Relaxed structures from a DFT study of O on N's site next to interstitial H in GaN (P63mc)

They can include metastable forms, forms that only their symmetry keeps from distorting, and reference structures, such as a clean host or a free molecule. Many lattices were held, and may come from another functional. Learned potentials proposed many of the starting structures, and made any amorphous part.

A supercell with the defect (36 Ga, 1 H, 35 N and 1 O atoms), relaxed in r2SCAN:
73
Lattice="-7.9599 2.7574 5.1846 7.9599 -2.7574 5.1846 4.7759 8.2721 5.1846" pbc="T T T"
N 0.004 1.828 1.963
Ga -1.6 0.93 2.582
Ga 1.591 0.898 2.612
N 6.396 -1.832 4.534
N -1.602 0.938 4.535
N 4.782 0.927 4.544
N 0.017 3.641 4.547
N -3.19 3.681 4.542
N 1.586 0.834 4.569
N 3.163 3.651 4.572
Ga 4.806 -0.911 5.17
Ga 0.017 1.807 5.189
Ga 3.171 1.808 5.199
Ga 6.376 1.834 5.178
Ga -3.194 1.856 5.177
Ga -1.577 4.558 5.175
Ga 1.585 4.593 5.194
Ga 4.761 4.581 5.171
Ga 3.162 7.36 5.16
N 4.77 -0.915 7.128
N -3.171 1.844 7.121
N 0.004 1.848 7.139
N 6.368 1.822 7.123
N -1.591 4.597 7.133
N 1.598 4.597 7.148
N 4.782 4.599 7.134
N 7.965 4.592 7.124
N 6.368 7.343 7.132
N -0.004 7.353 7.14
N 3.155 7.369 7.111
N 3.189 1.855 7.151
N -4.784 4.583 7.154
Ga 4.748 6.451 7.653
Ga -1.581 0.926 7.769
Ga 4.773 0.923 7.774
Ga 7.956 0.912 7.781
Ga 1.598 0.956 7.806
Ga -3.18 3.679 7.778
Ga 0.002 3.683 7.778
Ga 3.198 3.691 7.796
Ga 6.378 3.659 7.756
Ga 9.549 3.669 7.778
Ga -4.807 6.414 7.808
Ga -1.601 6.436 7.778
Ga 1.578 6.436 7.767
Ga 7.98 6.432 7.753
Ga -0.005 9.196 7.778
O 4.606 6.533 9.58
N 6.396 3.598 9.681
N 0.018 3.681 9.731
N 9.542 3.671 9.726
N -1.6 6.43 9.731
N 1.568 6.433 9.722
N 8.039 6.443 9.678
N -3.191 9.194 9.743
N -0.001 9.193 9.731
N 1.613 0.949 9.755
N 3.243 3.731 9.753
Ga 0.015 1.845 10.38
Ga 3.204 1.872 10.386
Ga 1.612 4.598 10.376
Ga 4.887 4.605 10.428
Ga 7.925 4.611 10.359
Ga 6.416 7.246 10.429
Ga -0.021 7.354 10.363
Ga 3.085 7.407 10.367
Ga -1.589 10.126 10.354
H 6.17 5.627 10.893
N 1.582 4.59 12.327
N 3.193 7.347 12.302
N 4.724 4.569 12.389
N 6.366 7.408 12.39
Ga 4.785 6.428 12.972

A supercell with the defect (36 Ga, 1 H, 35 N and 1 O atoms), relaxed in HSE06:
73
Lattice="-7.9599 2.7574 5.1846 7.9599 -2.7574 5.1846 4.7759 8.2721 5.1846" pbc="T T T"
N 0.003 1.829 1.963
Ga -1.6 0.93 2.581
Ga 1.591 0.898 2.61
N 6.395 -1.832 4.534
N -1.602 0.937 4.535
N 4.782 0.927 4.545
N 0.016 3.642 4.548
N -3.19 3.68 4.542
N 1.586 0.838 4.568
N 3.163 3.653 4.572
Ga 4.806 -0.912 5.168
Ga 0.016 1.809 5.189
Ga 3.172 1.809 5.198
Ga 6.376 1.834 5.178
Ga -3.193 1.856 5.177
Ga -1.577 4.559 5.174
Ga 1.585 4.593 5.193
Ga 4.762 4.582 5.17
Ga 3.163 7.36 5.159
N 4.77 -0.915 7.128
N -3.171 1.843 7.122
N 0.004 1.847 7.14
N 6.368 1.823 7.124
N -1.59 4.597 7.134
N 1.597 4.598 7.148
N 4.782 4.601 7.135
N 7.964 4.592 7.125
N 6.367 7.343 7.132
N -0.003 7.352 7.142
N 3.156 7.369 7.111
N 3.189 1.855 7.151
N -4.784 4.583 7.154
Ga 4.747 6.452 7.653
Ga -1.581 0.925 7.768
Ga 4.774 0.922 7.774
Ga 7.957 0.912 7.779
Ga 1.598 0.955 7.805
Ga -3.18 3.678 7.777
Ga 0.002 3.683 7.778
Ga 3.197 3.691 7.794
Ga 6.377 3.66 7.756
Ga 9.549 3.669 7.777
Ga -4.806 6.414 7.807
Ga -1.6 6.436 7.778
Ga 1.578 6.436 7.766
Ga 7.979 6.433 7.753
Ga -0.005 9.195 7.777
O 4.607 6.532 9.58
N 6.395 3.599 9.682
N 0.017 3.681 9.732
N 9.542 3.671 9.726
N -1.599 6.431 9.732
N 1.57 6.434 9.723
N 8.037 6.444 9.679
N -3.19 9.194 9.742
N 0 9.193 9.732
N 1.612 0.948 9.755
N 3.24 3.728 9.753
Ga 0.014 1.845 10.379
Ga 3.203 1.869 10.385
Ga 1.611 4.599 10.376
Ga 4.885 4.597 10.43
Ga 7.925 4.611 10.359
Ga 6.42 7.251 10.43
Ga -0.02 7.354 10.363
Ga 3.087 7.407 10.364
Ga -1.589 10.125 10.353
H 6.168 5.627 10.906
N 1.583 4.59 12.327
N 3.193 7.347 12.301
N 4.725 4.567 12.39
N 6.367 7.409 12.39
Ga 4.786 6.428 12.97

A supercell with the defect (36 Ga, 1 H, 35 N and 1 O atoms), relaxed in PBEsol:
73
Lattice="-7.9599 2.7574 5.1846 7.9599 -2.7574 5.1846 4.7759 8.2721 5.1846" pbc="T T T"
N 0.003 1.829 1.963
Ga -1.6 0.93 2.581
Ga 1.591 0.899 2.61
N 6.396 -1.832 4.533
N -1.602 0.939 4.534
N 4.782 0.927 4.544
N 0.017 3.64 4.547
N -3.191 3.681 4.541
N 1.587 0.837 4.567
N 3.163 3.652 4.572
Ga 4.806 -0.911 5.169
Ga 0.017 1.808 5.19
Ga 3.172 1.809 5.199
Ga 6.376 1.834 5.178
Ga -3.194 1.856 5.177
Ga -1.577 4.557 5.175
Ga 1.584 4.592 5.195
Ga 4.761 4.582 5.17
Ga 3.162 7.36 5.158
N 4.77 -0.915 7.127
N -3.171 1.844 7.121
N 0.004 1.848 7.139
N 6.367 1.823 7.123
N -1.591 4.597 7.133
N 1.597 4.597 7.147
N 4.782 4.6 7.134
N 7.964 4.592 7.124
N 6.368 7.344 7.131
N -0.003 7.352 7.14
N 3.155 7.37 7.109
N 3.189 1.855 7.151
N -4.784 4.583 7.154
Ga 4.748 6.452 7.651
Ga -1.581 0.926 7.768
Ga 4.773 0.923 7.774
Ga 7.956 0.912 7.78
Ga 1.598 0.958 7.807
Ga -3.18 3.679 7.778
Ga 0.001 3.683 7.778
Ga 3.197 3.691 7.794
Ga 6.377 3.66 7.756
Ga 9.549 3.669 7.778
Ga -4.808 6.413 7.809
Ga -1.6 6.436 7.777
Ga 1.579 6.436 7.767
Ga 7.979 6.433 7.753
Ga -0.005 9.195 7.777
O 4.61 6.532 9.582
N 6.397 3.597 9.681
N 0.017 3.681 9.731
N 9.541 3.671 9.725
N -1.6 6.43 9.73
N 1.568 6.433 9.722
N 8.039 6.443 9.678
N -3.19 9.194 9.741
N -0.001 9.193 9.73
N 1.612 0.949 9.756
N 3.24 3.729 9.752
Ga 0.014 1.845 10.38
Ga 3.204 1.87 10.387
Ga 1.611 4.598 10.376
Ga 4.883 4.597 10.429
Ga 7.926 4.61 10.359
Ga 6.419 7.252 10.429
Ga -0.021 7.354 10.363
Ga 3.085 7.408 10.367
Ga -1.589 10.125 10.353
H 6.176 5.623 10.916
N 1.582 4.589 12.326
N 3.192 7.347 12.302
N 4.723 4.568 12.39
N 6.366 7.41 12.39
Ga 4.786 6.428 12.969

A supercell with the defect (36 Ga, 1 H, 35 N and 1 O atoms), relaxed in RPBE:
73
Lattice="-7.9599 2.7574 5.1846 7.9599 -2.7574 5.1846 4.7759 8.2721 5.1846" pbc="T T T"
N 0.004 1.829 1.964
Ga -1.6 0.93 2.581
Ga 1.591 0.898 2.612
N 6.396 -1.831 4.533
N -1.601 0.939 4.534
N 4.782 0.928 4.543
N 0.017 3.64 4.547
N -3.191 3.682 4.541
N 1.586 0.833 4.568
N 3.161 3.651 4.573
Ga 4.807 -0.91 5.169
Ga 0.018 1.807 5.19
Ga 3.17 1.807 5.199
Ga 6.376 1.834 5.177
Ga -3.194 1.857 5.176
Ga -1.577 4.557 5.175
Ga 1.583 4.593 5.195
Ga 4.76 4.581 5.169
Ga 3.161 7.36 5.158
N 4.769 -0.915 7.127
N -3.17 1.844 7.12
N 0.003 1.849 7.139
N 6.367 1.822 7.122
N -1.591 4.599 7.132
N 1.598 4.597 7.148
N 4.783 4.598 7.133
N 7.965 4.592 7.122
N 6.37 7.344 7.13
N -0.001 7.351 7.142
N 3.155 7.37 7.11
N 3.189 1.856 7.151
N -4.785 4.582 7.154
Ga 4.75 6.45 7.646
Ga -1.581 0.926 7.769
Ga 4.773 0.923 7.773
Ga 7.955 0.912 7.781
Ga 1.597 0.961 7.808
Ga -3.18 3.679 7.777
Ga 0 3.685 7.778
Ga 3.198 3.692 7.795
Ga 6.378 3.659 7.753
Ga 9.549 3.669 7.779
Ga -4.811 6.412 7.81
Ga -1.601 6.438 7.776
Ga 1.58 6.435 7.768
Ga 7.98 6.433 7.75
Ga -0.006 9.195 7.775
O 4.616 6.528 9.585
N 6.395 3.596 9.678
N 0.018 3.681 9.731
N 9.539 3.672 9.726
N -1.6 6.43 9.729
N 1.569 6.432 9.723
N 8.039 6.444 9.676
N -3.191 9.194 9.742
N 0 9.193 9.729
N 1.613 0.951 9.757
N 3.242 3.731 9.752
Ga 0.014 1.846 10.381
Ga 3.205 1.873 10.387
Ga 1.612 4.598 10.377
Ga 4.885 4.601 10.429
Ga 7.923 4.612 10.359
Ga 6.417 7.248 10.429
Ga -0.021 7.354 10.361
Ga 3.083 7.409 10.37
Ga -1.588 10.127 10.351
H 6.185 5.618 10.924
N 1.58 4.589 12.327
N 3.193 7.346 12.304
N 4.72 4.567 12.39
N 6.365 7.414 12.391
Ga 4.787 6.427 12.969
